Relaxed structures: I4/mmm Hf3Te2(001) on Pm-3m VIr3(100)

1 cell of Hf3Te2(001) on 1 of VIr3(100), with [100] along [010]; the film is strained by +3.2% and +3.2% in the plane and −1.8% along its normal. The learned potential PET-MAD placed the film on the substrate, for up to three pairs of terminations. DFT then relaxed up to 6 Å on each side of the interface, with the rest of the substrate held and the rest of the film rigid, and the same atoms of each slab alone.

The interface (6 Hf, 12 Ir, 4 Te and 4 V atoms), relaxed in r2SCAN+rVV10:
26
Lattice="3.7997 0 0 0 3.7997 0 0 0 43.2" pbc="T T F"
Ir 0.002 1.901 6.752
Ir 1.906 3.799 6.752
V 0.005 0 8.47
Ir 1.898 1.899 8.535
Ir 1.899 0.001 10.459
Ir 0 1.9 10.459
V 0 0 12.336
Ir 1.9 1.9 12.336
Ir 1.9 0 14.235
Ir 0 1.9 14.235
V 0.002 0 16.05
Ir 1.899 1.9 16.138
Ir 1.9 0.001 18.067
Ir 0.001 1.9 18.058
V 0.001 0.001 19.789
Ir 1.904 1.901 19.949
Te 1.897 0.002 21.798
Hf 3.796 1.902 22.813
Hf 1.9 0.003 24.595
Hf 0.002 1.903 26.275
Te 1.902 0.003 27.565
Te 0.001 1.901 30.617
Hf 1.901 0.002 31.906
Hf 0.004 1.901 33.559
Hf 1.904 0 35.205
Te 0.009 1.9 36.499

The strained slab of I4/mmm Hf3Te2(001) alone (6 Hf and 4 Te atoms), relaxed in r2SCAN+rVV10:
10
Lattice="3.7997 0 0 0 3.7997 0 0 0 28" pbc="T T F"
Te 1.904 0.007 6.535
Hf 0.004 1.907 7.841
Hf 1.904 0.007 9.504
Hf 0.004 1.907 11.184
Te 1.905 0.008 12.474
Te 0.004 1.906 15.526
Hf 1.904 0.007 16.815
Hf 0.007 1.906 18.469
Hf 1.906 0.005 20.114
Te 0.011 1.905 21.408

The interface (6 Hf, 12 Ir, 4 Te and 4 V atoms), relaxed in r2SCAN+rVV10:
26
Lattice="3.7997 0 0 0 3.7997 0 0 0 43.2" pbc="T T F"
Ir 1.901 1.896 6.52
V 0.007 3.798 6.63
Ir 0.001 1.897 8.393
Ir 1.9 3.798 8.393
Ir 1.898 1.898 10.315
V 0.003 3.798 10.398
Ir 1.9 0 12.227
Ir 0 1.9 12.227
V 0 0 14.127
Ir 1.9 1.9 14.127
Ir 1.9 0.001 15.987
Ir 3.799 1.9 15.987
Ir 1.903 1.897 17.914
V 0.007 3.793 18.023
Ir 1.928 0.023 19.728
Ir 3.777 1.872 19.728
Te 1.029 2.771 21.976
Hf 2.924 0.876 23.128
Hf 1.022 2.779 24.848
Hf 2.92 0.881 26.511
Te 1.021 2.781 27.801
Te 2.92 0.88 30.852
Hf 1.02 2.78 32.141
Hf 2.923 0.88 33.795
Hf 1.022 2.778 35.44
Te 2.927 0.878 36.734
